Relaxed structures: Im-3m Mo(110) on Fd-3m ZnAl2O4(110)

6 cells of Mo(110) on 1 of ZnAl2O4(110), with [1-1-1] along [1-10]; the film is strained by +4.5% and +4.5% in the plane and −3.7% along its normal. The learned potential PET-MAD placed the film on the substrate, for up to three pairs of terminations. DFT then relaxed up to 6 Å on each side of the interface, with the rest of the substrate held and the rest of the film rigid, and the same atoms of each slab alone.

The interface (Al28Mo36O56Zn14), relaxed in r2SCAN+rVV10:
134
Lattice="5.7 0 0 0 8.0611 0 0 0 46.08" pbc="T T F"
O 2.866 4.608 6.953
O 2.851 1.198 7.437
Al 2.853 3.015 7.484
Zn 2.852 5.989 8.262
O 1.526 2.832 8.71
O 4.173 2.827 8.718
O 1.37 7.19 8.707
O 4.332 7.191 8.71
Al 1.566 0.882 8.778
Al 4.135 0.881 8.783
Zn 5.697 3.913 8.843
O 0.002 0.923 9.769
Al 0.001 7.003 9.911
O 2.848 1.16 10.059
Al 2.848 3.041 10.178
O 2.85 4.896 10.215
O 0 5.151 10.217
Zn 0 1.968 11.481
O 1.558 3.135 11.523
O 4.139 3.135 11.523
Al 1.438 5.068 11.49
Al 4.261 5.068 11.489
O 1.243 6.94 11.495
O 4.456 6.94 11.495
Zn 2.85 7.971 11.561
O 2.85 4.924 12.76
O 0 5.153 12.76
Al 2.85 3.023 12.921
Al 0 7.053 12.921
O 0 0.893 13.084
O 2.85 1.122 13.084
Al 1.425 1.008 14.347
Al 4.275 1.008 14.347
O 1.587 2.908 14.347
O 4.113 2.908 14.347
Zn 0 4.03 14.347
Zn 2.85 6.046 14.347
O 1.263 7.168 14.347
O 4.437 7.168 14.347
O 0 0.893 15.61
O 2.85 1.122 15.61
Al 2.85 3.023 15.772
Al 0 7.053 15.772
O 2.85 4.924 15.934
O 0 5.153 15.934
Zn 2.85 0 17.197
Zn 0 2.015 17.197
O 1.587 3.137 17.197
O 4.113 3.137 17.197
Al 1.425 5.038 17.197
Al 4.275 5.038 17.197
O 1.263 6.939 17.197
O 4.437 6.939 17.197
O 2.85 4.924 18.46
O 0 5.153 18.46
Al 2.85 3.023 18.622
Al 0 7.053 18.622
O 0 0.893 18.784
O 2.85 1.122 18.784
Al 1.425 1.008 20.047
Al 4.275 1.008 20.047
O 1.587 2.908 20.047
O 4.113 2.908 20.047
Zn 0 4.03 20.047
Zn 2.85 6.046 20.047
O 1.263 7.168 20.047
O 4.437 7.168 20.047
O 0 0.893 21.31
O 2.85 1.122 21.31
Al 2.85 3.023 21.472
Al 0 7.053 21.472
O 2.85 4.924 21.634
O 0 5.153 21.634
O 1.578 3.127 22.847
O 4.133 3.13 22.848
Zn 2.852 7.991 22.838
Zn 0.002 1.998 22.912
Al 1.411 5.037 22.915
Al 4.294 5.035 22.912
O 1.249 6.925 22.912
O 4.454 6.924 22.943
O 2.855 4.899 24.137
Al 2.86 2.996 24.195
O 5.697 5.111 24.251
O 2.885 1.115 24.386
O 5.69 0.915 24.544
Al 0.018 6.991 24.465
Al 1.489 0.961 25.6
O 1.53 2.86 25.563
O 4.088 2.901 25.638
Zn 2.929 6.181 25.584
Al 4.239 0.99 25.694
O 1.369 7.238 25.681
O 4.474 7.257 25.845
Zn 5.673 4.109 26.105
Al 2.738 3.264 26.813
O 2.809 0.994 26.948
O 2.811 5.015 27.137
Mo 5.313 7.533 28.478
Mo 2.144 7.59 28.49
Mo 0.343 2.142 28.647
Mo 1.251 4.708 28.61
Mo 4.353 4.804 28.625
Mo 3.399 1.937 28.81
Mo 3.273 6.106 30.631
Mo 4.284 0.609 30.69
Mo 1.38 0.713 30.659
Mo 2.343 3.438 30.723
Mo 5.181 3.421 30.72
Mo 0.464 6.094 30.657
Mo 0.424 2.047 32.83
Mo 3.282 2.054 32.836
Mo 1.386 4.751 32.821
Mo 4.245 4.766 32.824
Mo 2.35 7.428 32.815
Mo 5.206 7.411 32.827
Mo 1.396 0.707 34.959
Mo 4.246 0.707 34.959
Mo 2.346 3.394 34.959
Mo 5.196 3.394 34.959
Mo 0.446 6.081 34.959
Mo 3.296 6.081 34.959
Mo 0.45 2.049 37.137
Mo 3.3 2.049 37.137
Mo 1.4 4.736 37.137
Mo 4.25 4.736 37.137
Mo 2.35 7.423 37.137
Mo 5.2 7.423 37.137
Mo 1.398 0.706 39.14
Mo 4.248 0.706 39.14
Mo 2.348 3.393 39.14
Mo 5.198 3.393 39.14
Mo 0.448 6.08 39.14
Mo 3.298 6.08 39.14

The strained slab of Im-3m Mo(110) alone (Mo36), relaxed in r2SCAN+rVV10:
36
Lattice="5.7 0 0 0 8.0611 0 0 0 24" pbc="T T F"
Mo 0.463 2.004 6.766
Mo 3.313 2.004 6.766
Mo 1.413 4.691 6.766
Mo 4.263 4.691 6.766
Mo 2.363 7.378 6.766
Mo 5.213 7.378 6.766
Mo 1.412 0.661 8.752
Mo 4.262 0.661 8.752
Mo 2.362 3.348 8.752
Mo 5.212 3.348 8.752
Mo 0.462 6.035 8.752
Mo 3.312 6.035 8.752
Mo 0.462 2.005 10.927
Mo 3.312 2.005 10.927
Mo 1.412 4.692 10.927
Mo 4.262 4.692 10.927
Mo 2.362 7.379 10.927
Mo 5.212 7.379 10.927
Mo 1.411 0.662 13.056
Mo 4.261 0.662 13.056
Mo 2.361 3.349 13.056
Mo 5.211 3.349 13.056
Mo 0.461 6.036 13.056
Mo 3.311 6.036 13.056
Mo 0.465 2.005 15.234
Mo 3.315 2.005 15.234
Mo 1.415 4.691 15.234
Mo 4.265 4.691 15.234
Mo 2.365 7.378 15.234
Mo 5.215 7.378 15.234
Mo 1.413 0.661 17.237
Mo 4.263 0.661 17.237
Mo 2.363 3.348 17.237
Mo 5.213 3.348 17.237
Mo 0.463 6.035 17.237
Mo 3.313 6.035 17.237
